Relaxed point defects in MnNi3Mg3O8 (C2/m)

Each is one defect in a periodic cell, named by the atoms that it adds and removes. Nearby atoms may have rearranged, and its site needn't be the most stable one. Unless it was free, the lattice is the bulk crystal's, which may come from another functional.

One Ni vacancy (Mg18Mn6Ni17O48, net moment 6 μB), relaxed in r2SCAN+U:
89
Lattice="4.159 8.3439 4.1712 -8.3396 4.178 -4.1619 -25.0258 4.1901 -4.1367" pbc="T T T"
Mg -27.117 8.388 -6.3
Mg -29.176 10.447 -6.28
O -27.109 6.28 -6.212
Mg -25.028 6.284 -6.228
Mg -20.825 6.262 -6.143
O -29.182 8.369 -6.049
O -27.111 10.45 -5.987
Mn -16.689 4.191 -4.157
O -16.573 6.059 -4.157
Ni -14.57 6.241 -4.157
O -12.5 6.454 -4.161
Ni -22.946 10.443 -4.164
O -10.259 4.166 -4.145
Mn -8.356 4.175 -4.147
O -25.04 6.091 -4.126
Ni -22.97 6.303 -4.13
O -20.967 6.486 -4.13
O -22.798 8.404 -4.122
Mn -20.851 8.354 -4.13
O -18.982 8.467 -4.126
O -20.898 10.301 -4.126
Ni -18.803 10.473 -4.136
O -25.071 10.621 -4.133
O -26.943 12.519 -4.132
Mn -25.041 12.531 -4.142
O -23.134 12.504 -4.135
Ni -27.123 14.619 -4.129
O -12.515 8.357 -2.257
O -16.695 4.185 -2.248
O -8.358 4.176 -2.239
O -20.874 8.365 -2.217
O -10.427 10.447 -2.189
O -16.698 12.534 -2.23
Ni -14.6 4.183 -2.062
Ni -6.257 4.177 -2.075
Mg -16.715 6.282 -2.144
O -14.599 6.281 -2.061
Mg -12.512 6.261 -2.06
O -10.431 6.266 -2.075
Mg -8.352 6.26 -2.058
O -6.267 6.271 -2.052
Ni -18.776 8.335 -2.102
Mg -14.602 8.349 -2.077
Ni -10.429 8.344 -2.071
Mg -6.253 8.333 -2.073
Mg -20.853 10.443 -2.052
Mg -16.691 10.444 -2.058
O -14.601 10.424 -2.079
Mg -12.529 10.446 -2.064
Mg -25.029 14.628 -2.058
O -18.781 14.608 -2.055
Mg -8.365 2.098 -2.007
Mg -10.424 4.157 -1.988
O -18.781 10.465 -2.036
Ni -22.953 12.545 -2.044
Mg -18.779 12.54 -2.039
Ni -14.605 12.553 -2.015
O -12.506 4.182 -1.877
O -16.683 8.354 -1.886
O -8.337 8.358 -1.885
O -22.954 10.442 -1.927
O -20.866 12.532 -1.859
O -12.508 12.524 -1.899
Ni -2.087 2.089 0.006
O -6.062 4.192 0.004
Mn -4.159 4.18 -0.003
O -2.255 4.193 -0.006
O -4.12 6.089 0.001
Ni -6.258 6.27 0.013
Ni -2.086 6.259 0.016
O -8.346 6.458 0.024
O -10.247 8.386 0.019
Mn -8.34 8.357 0.026
O -6.438 8.366 0.016
O -16.697 10.252 0.023
O -8.306 10.267 0.017
Ni -14.578 10.416 0.02
Ni -10.435 10.446 0.049
Ni -6.27 10.44 0.005
O -12.483 10.587 0.01
O -4.239 10.61 0.02
O -14.399 12.422 0.01
O -18.98 12.517 0.042
O -10.583 12.484 0.006
O -0.018 8.34 1.906
O -6.27 10.439 1.872
Mg -0.008 6.26 2.091
Mg -2.102 8.366 2.094
O -2.089 10.427 2.072
